Relaxed structures: P6/mmm YSi2(10-10) on R-3c TeO3(12-32)

7 cells of YSi2(10-10) on 2 of TeO3(12-32), with [1-216] along [10-1-2]; the film is strained by +3.6% and −1.4% in the plane and −1.3% along its normal. The learned potential PET-MAD placed the film on the substrate, for up to three pairs of terminations. DFT then relaxed up to 6 Å on each side of the interface, with the rest of the substrate held and the rest of the film rigid, and the same atoms of each slab alone.

The interface (144 O, 56 Si, 48 Te and 28 Y atoms), relaxed in r2SCAN+rVV10:
276
Lattice="-4.1919 8.1217 0 -10.0473 -8.1217 0 0 0 48" pbc="T T F"
O -6.389 -2.918 7.097
O -3.461 5.203 7.097
O -9.036 -2.97 7.982
O -6.108 5.152 7.982
O -8.799 1.128 8.535
O -1.68 1.128 8.535
Te -10.976 -2.749 8.673
Te -7.264 -2.735 8.666
Te -3.856 -2.749 8.673
Te -4.336 5.387 8.666
O -10.644 -0.862 8.806
O -3.525 -0.862 8.806
O -9.978 1.736 8.893
O -2.858 1.736 8.893
O -12.91 0.481 9.402
O -5.79 0.481 9.402
O -7.964 -1.187 9.548
O -5.036 6.935 9.548
O -12.718 -2.424 9.595
O -5.599 -2.424 9.595
O -7.664 -4.149 9.916
O -4.736 3.972 9.916
Te -11.073 0.474 10.181
Te -3.954 0.474 10.181
Te -7.599 0.577 10.206
Te -0.479 0.577 10.206
O -10.269 -3.076 10.438
O -7.341 5.045 10.438
O -10.142 -5.676 10.462
O -7.214 2.445 10.462
O -9.329 0.542 11.045
O -2.209 0.542 11.045
O -9.523 3.448 11.097
O -2.403 3.448 11.097
O -11.698 1.839 11.396
O -4.578 1.839 11.396
O -11.507 -0.836 11.508
O -4.387 -0.836 11.508
Te -10.682 -4.39 11.79
Te -7.115 -4.433 11.761
Te -7.755 3.732 11.79
Te -4.187 3.689 11.761
O -14.034 0.088 11.93
O -6.914 0.088 11.93
O -6.785 -2.558 12.039
O -3.857 5.563 12.039
O -8.893 -4.218 12.447
O -5.966 3.904 12.447
O -9.116 -1.489 12.653
O -1.997 -1.489 12.653
O -11.311 -3.062 13.009
O -4.191 -3.062 13.009
O -11.048 -5.757 13.08
O -8.12 2.365 13.08
Te -10.892 -1.208 13.323
Te -7.333 -1.211 13.315
Te -3.772 -1.208 13.323
Te -4.406 6.911 13.315
O -6.543 -4.819 13.551
O -3.616 3.303 13.551
O -10.525 0.634 13.672
O -3.405 0.634 13.672
O -12.67 -1.001 13.987
O -5.55 -1.001 13.987
O -8.689 -6.339 14.23
O -5.761 1.783 14.23
O -7.907 0.148 14.545
O -0.787 0.148 14.545
O -7.696 -2.521 14.667
O -4.768 5.601 14.667
Te -10.469 -6.132 14.885
Te -11.101 1.989 14.885
Te -7.541 1.989 14.885
Te -3.981 1.989 14.885
O -10.314 -1.622 15.103
O -3.194 -1.622 15.103
O -10.103 -4.291 15.225
O -7.176 3.83 15.225
O -9.321 2.196 15.54
O -2.201 2.196 15.54
O -12.459 -3.142 15.783
O -5.34 -3.142 15.783
O -7.485 -4.777 16.098
O -4.557 3.344 16.098
O -11.466 0.675 16.219
O -4.347 0.675 16.219
Te -10.679 -2.936 16.438
Te -7.12 -2.936 16.438
Te -7.752 5.186 16.438
Te -4.192 5.186 16.438
O -9.893 -6.547 16.656
O -6.965 1.574 16.656
O -6.754 -1.095 16.777
O -3.826 7.027 16.777
O -8.899 -2.73 17.092
O -5.972 5.392 17.092
O -9.11 0.054 17.335
O -1.991 0.054 17.335
O -11.256 -1.581 17.65
O -4.136 -1.581 17.65
O -11.045 -4.25 17.772
O -8.117 3.872 17.772
Te -10.89 0.261 17.99
Te -7.33 0.261 17.99
Te -3.771 0.261 17.99
Te -0.211 0.261 17.99
O -6.543 -3.351 18.208
O -3.616 4.771 18.208
O -10.525 2.102 18.33
O -3.405 2.102 18.33
O -12.67 0.467 18.645
O -5.55 0.467 18.645
O -8.689 -4.871 18.888
O -5.761 3.251 18.888
O -10.834 -6.506 19.203
O -7.907 1.616 19.203
O -7.696 -1.053 19.324
O -4.768 7.069 19.324
Te -10.469 -4.665 19.542
Te -6.909 -4.665 19.542
Te -7.541 3.457 19.542
Te -3.981 3.457 19.542
O -10.314 -0.154 19.761
O -3.194 -0.154 19.761
O -10.103 -2.823 19.882
O -7.176 5.298 19.882
O -9.321 3.664 20.197
O -2.201 3.664 20.197
O -12.459 -1.674 20.44
O -5.34 -1.674 20.44
O -7.485 -3.309 20.755
O -4.557 4.812 20.755
O -11.515 2.14 20.891
O -4.382 2.136 20.873
Te -10.674 -1.474 21.096
Te -7.111 -1.465 21.11
Te -3.56 -1.471 21.101
Te -4.195 6.659 21.094
O -6.981 3.094 21.343
O -9.906 -5.063 21.353
O -9.655 -7.75 21.458
O -6.737 0.386 21.471
O -8.897 -1.305 21.803
O -1.776 -1.23 21.769
O -9.113 1.537 21.938
O -2.001 1.552 21.99
O -11.196 -0.159 22.397
O -4.13 -0.114 22.351
O -11.039 -2.773 22.516
O -3.971 -2.747 22.507
Te -10.887 1.718 22.625
Te -3.785 1.733 22.629
Te -7.352 1.767 22.649
Te -10.271 -6.404 22.669
O -6.516 -1.866 22.932
O -3.359 3.585 22.935
O -3.579 6.259 22.932
O -6.119 -4.592 22.99
O -5.567 1.988 23.321
O -8.469 -6.286 23.367
O -8.447 -3.656 23.413
O -5.801 4.81 23.389
O -7.944 0.396 23.893
O -10.722 -5.033 23.986
O -0.714 0.413 23.984
O -7.792 3.074 24.052
Te -4.039 4.884 24.141
Te -6.775 -3.29 24.186
Te -10.194 -3.183 24.18
Te -7.477 4.986 24.255
O -10.342 1.414 24.432
O -3.349 1.465 24.506
O -3.087 -1.241 24.643
O -5.046 -3.035 25.033
O -5.679 -0.122 24.99
O -12.512 -0.355 25.275
O -11.977 -3.153 25.406
O -7.507 -2.033 25.488
Te -7.489 -0.134 25.638
O -7.133 -4.506 25.719
O -9.684 -0.835 25.701
Te -3.909 0.105 25.768
Te -10.273 -7.627 25.905
Te -10.992 0.459 25.946
O -4.791 6.692 25.867
O -6.627 4.721 26.002
O -2.019 0.63 26.829
Si -11.759 -3.608 26.972
Si -5.747 5.797 26.983
O -10.363 -4.41 27.136
Si -6.69 -4.444 27.31
O -4.788 2.143 27.288
Si -3.69 3.304 27.475
O -4.555 4.746 27.589
O -7.756 -5.453 28.044
Si -5.193 -0.961 28.339
O -9.194 0.207 28.298
Si -8.307 1.676 28.388
Si -13.504 0.064 28.452
Y -2.209 -0.223 28.977
Y -9.741 -4.997 29.075
Y -5.602 1.916 29.344
Y -4.696 -3.683 29.377
Y -3.249 5.591 29.45
Y -7.843 -1.166 29.507
Y -10.987 1.004 29.45
Si -2.701 2.677 29.852
Si -6.067 5.058 30.324
Si -10.551 -2.146 30.473
Si -7.277 -4.116 30.63
Si -4.923 -0.692 30.585
Si -9.647 -7.763 30.663
Si -8.281 1.614 30.771
Si -11.673 -3.936 31.536
Si -3.725 1.124 31.51
Si -7.086 3.392 31.622
Si -8.395 -6.01 31.667
Si -6.144 -2.392 31.701
Si -9.498 -0.331 31.67
Si -4.9 6.639 31.659
Y -3.408 -1.956 32.849
Y -4.351 3.835 32.78
Y -8.966 -3.164 32.874
Y -12.182 -0.914 32.863
Y -6.621 0.403 32.895
Y -1.141 1.483 32.871
Y -9.889 2.752 32.904
Si -8.451 -6.031 33.984
Si -11.683 -3.711 33.984
Si -6.179 -2.551 33.984
Si -9.411 -0.23 33.984
Si -3.907 0.93 33.984
Si -7.139 3.25 33.984
Si -4.867 6.731 33.984
Si -7.317 -4.291 35.116
Si -10.549 -1.97 35.116
Si -5.045 -0.81 35.116
Si -13.78 0.35 35.116
Si -8.277 1.51 35.116
Si -2.773 2.671 35.116
Si -6.005 4.991 35.116
Y -10.068 -4.872 36.235
Y -7.796 -1.391 36.235
Y -2.292 -0.231 36.235
Y -11.028 0.929 36.235
Y -5.524 2.09 36.235
Y -8.756 4.41 36.235
Y -3.252 5.57 36.235
Si -7.314 -4.297 37.432
Si -10.545 -1.977 37.432
Si -5.042 -0.817 37.432
Si -13.777 0.344 37.432
Si -8.273 1.504 37.432
Si -2.77 2.664 37.432
Si -6.002 4.985 37.432
Si -8.454 -6.032 38.598
Si -11.686 -3.711 38.598
Si -6.182 -2.551 38.598
Si -9.414 -0.23 38.598
Si -3.91 0.93 38.598
Si -7.142 3.25 38.598
Si -4.87 6.731 38.598
Y -8.93 -3.134 39.806
Y -3.427 -1.973 39.806
Y -12.162 -0.813 39.806
Y -6.659 0.347 39.806
Y -1.155 1.507 39.806
Y -9.89 2.668 39.806
Y -4.387 3.828 39.806
Si -8.45 -6.038 40.876
Si -11.682 -3.717 40.876
Si -6.178 -2.557 40.876
Si -9.41 -0.237 40.876
Si -3.907 0.924 40.876
Si -7.138 3.244 40.876
Si -4.867 6.725 40.876

The strained slab of P6/mmm YSi2(10-10) alone (56 Si and 28 Y atoms), relaxed in r2SCAN+rVV10:
84
Lattice="-4.1919 8.1217 0 -10.0473 -8.1217 0 0 0 25.92" pbc="T T F"
Si -7.296 -4.304 6.676
Si -10.528 -1.984 6.676
Si -5.024 -0.823 6.676
Si -13.759 0.337 6.676
Si -8.256 1.497 6.676
Si -2.752 2.657 6.676
Si -5.984 4.978 6.676
Y -10.048 -4.883 7.765
Y -7.777 -1.403 7.765
Y -2.273 -0.242 7.765
Y -11.008 0.918 7.765
Y -5.505 2.078 7.765
Y -8.736 4.398 7.765
Y -3.233 5.559 7.765
Si -7.298 -4.303 8.937
Si -10.53 -1.982 8.937
Si -5.026 -0.822 8.937
Si -13.761 0.338 8.937
Si -8.258 1.498 8.937
Si -2.754 2.659 8.937
Si -5.986 4.979 8.937
Si -8.432 -6.045 10.086
Si -11.663 -3.724 10.086
Si -6.16 -2.564 10.086
Si -9.392 -0.244 10.086
Si -3.888 0.917 10.086
Si -7.12 3.237 10.086
Si -4.848 6.718 10.086
Y -8.912 -3.144 11.28
Y -3.408 -1.984 11.28
Y -12.144 -0.824 11.28
Y -6.64 0.336 11.28
Y -1.136 1.497 11.28
Y -9.872 2.657 11.28
Y -4.368 3.817 11.28
Si -8.432 -6.045 12.396
Si -11.664 -3.724 12.396
Si -6.16 -2.564 12.396
Si -9.392 -0.244 12.396
Si -3.888 0.917 12.396
Si -7.12 3.237 12.396
Si -4.848 6.718 12.396
Si -7.298 -4.304 13.527
Si -10.53 -1.984 13.527
Si -5.026 -0.823 13.527
Si -13.761 0.337 13.527
Si -8.258 1.497 13.527
Si -2.754 2.657 13.527
Si -5.986 4.978 13.527
Y -10.049 -4.885 14.646
Y -7.777 -1.405 14.646
Y -2.273 -0.244 14.646
Y -11.009 0.916 14.646
Y -5.505 2.076 14.646
Y -8.737 4.397 14.646
Y -3.233 5.557 14.646
Si -7.295 -4.311 15.843
Si -10.527 -1.99 15.843
Si -5.023 -0.83 15.843
Si -13.758 0.33 15.843
Si -8.255 1.49 15.843
Si -2.751 2.651 15.843
Si -5.983 4.971 15.843
Si -8.435 -6.045 17.009
Si -11.667 -3.725 17.009
Si -6.163 -2.564 17.009
Si -9.395 -0.244 17.009
Si -3.891 0.916 17.009
Si -7.123 3.237 17.009
Si -4.852 6.717 17.009
Y -8.912 -3.147 18.217
Y -3.408 -1.987 18.217
Y -12.143 -0.827 18.217
Y -6.64 0.334 18.217
Y -1.136 1.494 18.217
Y -9.871 2.654 18.217
Y -4.368 3.814 18.217
Si -8.431 -6.051 19.287
Si -11.663 -3.731 19.287
Si -6.16 -2.571 19.287
Si -9.392 -0.25 19.287
Si -3.888 0.91 19.287
Si -7.12 3.231 19.287
Si -4.848 6.711 19.287
